Relaxed structures from a DFT study of one Zn atom on free-standing pristine graphene

They can include metastable forms and reference structures, such as a clean host or a free molecule. Learned potentials proposed many of the starting structures, and made any amorphous part.

A slab (C72Zn), relaxed in r2SCAN+rVV10:
73
Lattice="14.7285 0 0 -7.3642 12.7552 0 0 0 14" pbc="T T F"
C 1.226 0.71 5.366
C 3.68 0.71 5.384
C 6.135 0.71 5.393
C 8.59 0.71 5.391
C 11.044 0.71 5.381
C 13.499 0.71 5.367
C -0.002 1.419 5.369
C 2.453 1.419 5.377
C 4.907 1.419 5.391
C 7.362 1.419 5.396
C 9.817 1.419 5.393
C 12.271 1.419 5.38
C -0.002 2.836 5.382
C 2.453 2.836 5.381
C 4.907 2.836 5.392
C 7.362 2.836 5.402
C 9.817 2.836 5.404
C 12.272 2.836 5.395
C -1.23 3.545 5.393
C 1.225 3.545 5.383
C 3.68 3.545 5.387
C 6.135 3.545 5.398
C 8.589 3.545 5.408
C 11.044 3.545 5.406
C -1.23 4.962 5.401
C 1.225 4.962 5.387
C 3.68 4.962 5.385
C 6.135 4.962 5.397
C 8.589 4.962 5.411
C 11.044 4.962 5.414
C -2.457 5.67 5.41
C -0.002 5.67 5.394
C 2.452 5.67 5.382
C 4.907 5.671 5.387
C 7.362 5.671 5.403
C 9.817 5.67 5.414
C -2.457 7.088 5.409
C -0.002 7.088 5.392
C 2.453 7.088 5.378
C 4.907 7.088 5.379
C 7.362 7.088 5.395
C 9.817 7.088 5.41
C -3.684 7.796 5.409
C -1.23 7.796 5.4
C 1.225 7.796 5.381
C 3.68 7.796 5.373
C 6.135 7.796 5.381
C 8.589 7.796 5.399
C -3.684 9.213 5.4
C -1.229 9.214 5.395
C 1.225 9.214 5.378
C 3.68 9.214 5.367
C 6.135 9.213 5.371
C 8.59 9.213 5.387
C -4.912 9.922 5.389
C -2.457 9.922 5.396
C -0.002 9.922 5.386
C 2.452 9.922 5.37
C 4.907 9.922 5.364
C 7.362 9.922 5.371
C -4.911 11.339 5.379
C -2.457 11.339 5.391
C -0.002 11.339 5.386
C 2.453 11.339 5.373
C 4.907 11.339 5.362
C 7.362 11.339 5.361
C -6.139 12.048 5.365
C -3.684 12.048 5.385
C -1.23 12.048 5.39
C 1.225 12.048 5.382
C 3.68 12.048 5.37
C 6.135 12.048 5.359
Zn -7.308 12.716 8.641

A slab (C72Zn), relaxed in r2SCAN+rVV10:
73
Lattice="14.7285 0 0 -7.3642 12.7552 0 0 0 14" pbc="T T F"
C 1.221 0.703 5.353
C 3.675 0.703 5.362
C 6.13 0.703 5.376
C 8.585 0.703 5.386
C 11.039 0.703 5.383
C 13.494 0.703 5.366
C -0.007 1.412 5.36
C 2.448 1.412 5.356
C 4.902 1.412 5.369
C 7.357 1.412 5.384
C 9.812 1.412 5.39
C 12.267 1.412 5.379
C -0.007 2.829 5.371
C 2.448 2.829 5.363
C 4.903 2.829 5.373
C 7.357 2.829 5.391
C 9.812 2.829 5.4
C 12.267 2.829 5.391
C -1.234 3.538 5.389
C 1.22 3.538 5.372
C 3.675 3.538 5.371
C 6.13 3.538 5.387
C 8.584 3.538 5.403
C 11.039 3.538 5.404
C -1.234 4.955 5.402
C 1.22 4.955 5.385
C 3.675 4.955 5.382
C 6.13 4.955 5.396
C 8.585 4.955 5.413
C 11.039 4.955 5.416
C -2.462 5.664 5.415
C -0.007 5.664 5.398
C 2.448 5.664 5.387
C 4.902 5.664 5.392
C 7.357 5.664 5.409
C 9.812 5.664 5.42
C -2.462 7.081 5.418
C -0.007 7.081 5.405
C 2.448 7.081 5.394
C 4.903 7.081 5.396
C 7.357 7.081 5.41
C 9.812 7.081 5.421
C -3.689 7.79 5.418
C -1.235 7.79 5.411
C 1.22 7.79 5.399
C 3.675 7.79 5.394
C 6.13 7.79 5.401
C 8.584 7.79 5.413
C -3.689 9.207 5.406
C -1.234 9.207 5.404
C 1.22 9.207 5.397
C 3.675 9.207 5.391
C 6.13 9.207 5.392
C 8.585 9.207 5.399
C -4.917 9.915 5.393
C -2.462 9.915 5.399
C -0.007 9.915 5.397
C 2.448 9.915 5.391
C 4.902 9.915 5.386
C 7.357 9.915 5.386
C -4.916 11.332 5.373
C -2.462 11.333 5.383
C -0.007 11.333 5.388
C 2.448 11.333 5.386
C 4.902 11.332 5.378
C 7.357 11.332 5.367
C -6.144 12.041 5.36
C -3.689 12.041 5.371
C -1.234 12.041 5.382
C 1.22 12.041 5.386
C 3.675 12.041 5.381
C 6.13 12.041 5.367
Zn -7.277 12.659 8.647

A slab (C72Zn), relaxed in r2SCAN+rVV10:
73
Lattice="14.7285 0 0 -7.3642 12.7552 0 0 0 14" pbc="T T F"
C 1.226 0.73 5.366
C 3.681 0.73 5.375
C 6.136 0.73 5.376
C 8.59 0.73 5.373
C 11.045 0.73 5.369
C 13.5 0.73 5.363
C -0.002 1.439 5.366
C 2.453 1.439 5.373
C 4.908 1.439 5.376
C 7.363 1.439 5.373
C 9.817 1.439 5.37
C 12.272 1.439 5.367
C -0.001 2.856 5.37
C 2.453 2.856 5.374
C 4.908 2.856 5.373
C 7.363 2.856 5.369
C 9.818 2.856 5.367
C 12.272 2.856 5.368
C -1.229 3.565 5.369
C 1.226 3.565 5.373
C 3.681 3.565 5.373
C 6.135 3.565 5.369
C 8.59 3.565 5.366
C 11.045 3.565 5.366
C -1.229 4.982 5.368
C 1.226 4.982 5.371
C 3.681 4.982 5.37
C 6.135 4.982 5.365
C 8.59 4.982 5.362
C 11.045 4.982 5.364
C -2.456 5.691 5.366
C -0.002 5.691 5.369
C 2.453 5.691 5.37
C 4.908 5.691 5.366
C 7.363 5.691 5.362
C 9.817 5.691 5.362
C -2.456 7.108 5.366
C -0.001 7.108 5.369
C 2.453 7.108 5.369
C 4.908 7.108 5.365
C 7.363 7.108 5.361
C 9.818 7.108 5.362
C -3.684 7.817 5.365
C -1.229 7.817 5.368
C 1.226 7.817 5.369
C 3.681 7.817 5.367
C 6.135 7.817 5.362
C 8.59 7.817 5.361
C -3.684 9.234 5.368
C -1.229 9.234 5.371
C 1.226 9.234 5.371
C 3.681 9.234 5.367
C 6.135 9.234 5.362
C 8.59 9.234 5.362
C -4.911 9.942 5.366
C -2.456 9.943 5.371
C -0.002 9.942 5.372
C 2.453 9.943 5.37
C 4.908 9.942 5.365
C 7.363 9.942 5.36
C -4.911 11.36 5.368
C -2.456 11.36 5.375
C -0.001 11.36 5.374
C 2.453 11.36 5.371
C 4.908 11.36 5.365
C 7.363 11.359 5.358
C -6.138 12.068 5.362
C -3.684 12.068 5.374
C -1.229 12.068 5.376
C 1.226 12.068 5.374
C 3.68 12.068 5.369
C 6.135 12.068 5.36
Zn 7.381 12.618 8.642

A slab (C72Zn), relaxed in r2SCAN+rVV10:
73
Lattice="14.7285 0 0 -7.3642 12.7552 0 0 0 14" pbc="T T F"
C 1.235 0.724 5.357
C 3.69 0.724 5.362
C 6.145 0.724 5.37
C 8.599 0.724 5.38
C 11.054 0.724 5.381
C 13.509 0.724 5.366
C 0.008 1.433 5.363
C 2.462 1.433 5.359
C 4.917 1.432 5.363
C 7.372 1.432 5.374
C 9.826 1.432 5.383
C 12.281 1.433 5.378
C 0.008 2.85 5.375
C 2.463 2.85 5.363
C 4.917 2.849 5.361
C 7.372 2.849 5.371
C 9.827 2.849 5.385
C 12.281 2.849 5.387
C -1.22 3.558 5.387
C 1.235 3.558 5.373
C 3.69 3.558 5.362
C 6.144 3.558 5.365
C 8.599 3.558 5.379
C 11.054 3.558 5.391
C -1.22 4.975 5.395
C 1.235 4.975 5.38
C 3.69 4.975 5.366
C 6.145 4.975 5.365
C 8.599 4.975 5.38
C 11.054 4.975 5.395
C -2.447 5.684 5.399
C 0.007 5.684 5.392
C 2.462 5.684 5.375
C 4.917 5.684 5.365
C 7.372 5.684 5.372
C 9.826 5.684 5.389
C -2.447 7.101 5.399
C 0.008 7.101 5.395
C 2.462 7.101 5.379
C 4.917 7.101 5.368
C 7.372 7.101 5.372
C 9.827 7.101 5.388
C -3.675 7.81 5.393
C -1.22 7.81 5.398
C 1.235 7.81 5.388
C 3.69 7.81 5.374
C 6.144 7.81 5.368
C 8.599 7.81 5.378
C -3.674 9.227 5.386
C -1.22 9.227 5.393
C 1.235 9.227 5.388
C 3.69 9.227 5.376
C 6.145 9.227 5.367
C 8.599 9.227 5.372
C -4.902 9.936 5.375
C -2.447 9.936 5.387
C 0.007 9.936 5.39
C 2.462 9.936 5.382
C 4.917 9.936 5.37
C 7.372 9.936 5.365
C -4.902 11.353 5.366
C -2.447 11.353 5.377
C 0.008 11.353 5.384
C 2.462 11.353 5.382
C 4.917 11.353 5.37
C 7.372 11.353 5.358
C -6.129 12.062 5.357
C -3.675 12.062 5.368
C -1.22 12.062 5.378
C 1.235 12.062 5.383
C 3.69 12.062 5.378
C 6.144 12.062 5.361
Zn 7.338 12.736 8.643
